Relaxed point defects in Y3Se5In (P2/m)

Each is one defect in a periodic cell, named by the atoms that it adds and removes. Nearby atoms may have rearranged, and its site needn't be the most stable one. Unless it was free, the lattice is the bulk crystal's, which may come from another functional.

One Se vacancy (In16Se79Y48), relaxed in r2SCAN+rVV10:
143
Lattice="7.1184 -8.2273 0.0415 7.1184 8.2273 0.0415 -2.171 0 34.7861" pbc="T T T"
Y 3.57 -2.056 0.034
Y 0.013 0 0.009
Y 3.57 2.056 0.034
Y 7.132 -4.114 0.052
Y 10.687 -2.057 0.077
Y 7.132 0 0.053
Y 10.687 2.057 0.077
Y 7.132 4.114 0.052
Se 4.75 -4.114 1.647
Se 4.751 0 1.646
Se 4.75 4.114 1.647
Se 8.305 -6.172 1.672
Se 8.305 -2.058 1.676
Se 11.869 0 1.688
Se 8.305 2.058 1.676
Se 8.305 6.172 1.672
In 2.382 0 3.832
In 5.919 -6.168 3.923
In 9.495 -4.118 3.868
In 5.912 -2.056 3.932
In 9.494 0 3.861
In 5.912 2.056 3.932
In 9.495 4.118 3.868
In 5.919 6.168 3.923
Se 7.066 -4.116 6.109
Se 3.598 -2.052 6.126
Se 10.727 -2.066 6.149
Se -0.038 0 6.062
Se 7.063 0 6.111
Se 3.598 2.052 6.126
Se 10.727 2.066 6.149
Se 7.066 4.116 6.109
Y 8.331 -6.17 7.68
Y 8.34 -2.061 7.657
Y 8.34 2.061 7.657
Y 8.331 6.17 7.68
Y 4.728 -4.107 7.781
Y 4.724 0 7.79
Y 11.862 0 7.796
Y 4.728 4.107 7.781
Se 9.423 -4.115 9.327
Se 2.294 0 9.297
Se 9.462 0 9.293
Se 9.423 4.115 9.327
Se 5.969 -6.165 9.382
Se 5.998 -2.042 9.376
Se 5.998 2.042 9.376
Se 5.969 6.165 9.382
Y -0.035 0 11.036
Y 7.123 -4.077 11.071
Y 7.237 0 11.069
Y 7.123 4.077 11.071
Se 4.821 -4.008 12.636
Se 1.152 -2.035 12.638
Se 4.993 0 12.631
Se 1.152 2.035 12.638
Se 4.821 4.008 12.636
Se 8.367 -2.065 12.653
Se 8.367 2.065 12.653
Se 12.078 0 12.887
Y 2.731 0 14.069
Y 5.813 -5.923 14.333
Y 5.813 5.923 14.333
Y 9.536 -4.162 14.467
Y 6.022 -2.033 14.547
Y 9.6 0 14.496
Y 6.022 2.033 14.547
Y 9.536 4.162 14.467
Se 3.526 -1.943 15.775
Se 3.526 1.943 15.775
Se 7.191 -4.167 15.891
Se 10.703 -2.108 15.889
Se 7.262 0 15.915
Se 10.703 2.108 15.889
Se 7.191 4.167 15.891
Se 4.771 -4.108 19.008
Se 1.306 -2.052 18.955
Se 8.43 -2.059 19.014
Se 4.775 0 19.011
Se 11.899 0 19.027
Se 1.306 2.052 18.955
Se 8.43 2.059 19.014
Se 4.771 4.108 19.008
Y 6.029 -6.168 20.356
Y 2.406 -4.107 20.387
Y 6.033 -2.055 20.365
Y 2.409 0 20.388
Y 9.532 0 20.426
Y 6.033 2.055 20.365
Y 2.406 4.107 20.387
Y 6.029 6.168 20.356
Se 0.047 0 22.136
Se 7.169 -4.119 22.183
Se 7.174 0 22.186
Se 7.169 4.119 22.183
Se 3.669 -2.056 22.276
Se 10.791 -2.056 22.311
Se 3.669 2.056 22.276
Se 10.791 2.056 22.311
Y 4.942 -4.114 23.693
Y 4.945 0 23.693
Y 12.06 0 23.733
Y 4.942 4.114 23.693
Se 6.109 -6.171 25.504
Se 6.109 -2.057 25.504
Se 6.109 2.057 25.504
Se 6.109 6.171 25.504
Se 2.678 -4.114 25.592
Se 2.678 0 25.592
Se 9.796 0 25.633
Se 2.678 4.114 25.592
Y 7.392 -4.114 27.111
Y 0.274 0 27.069
Y 7.392 0 27.111
Y 7.392 4.114 27.111
Y 3.775 -6.171 27.209
Y 3.775 -2.057 27.209
Y 3.775 2.057 27.209
Y 3.775 6.171 27.209
Se 1.365 -2.057 28.719
Se 1.365 2.057 28.719
Se 5.039 -4.114 28.785
Se 8.484 -2.057 28.761
Se 5.039 0 28.784
Se 12.158 0 28.826
Se 8.484 2.057 28.761
Se 5.039 4.114 28.785
In 6.172 -6.17 30.936
In 6.171 -2.057 30.938
In 6.171 2.057 30.938
In 6.172 6.17 30.936
In 2.59 -4.114 31.051
In 2.59 0 31.052
In 9.708 0 31.093
In 2.59 4.114 31.051
Se 3.778 -6.17 33.214
Se 3.779 -2.057 33.214
Se 0.225 0 33.208
Se 3.779 2.057 33.214
Se 3.778 6.17 33.214
Se 7.343 -4.113 33.25
Se 7.342 0 33.251
Se 7.343 4.113 33.25
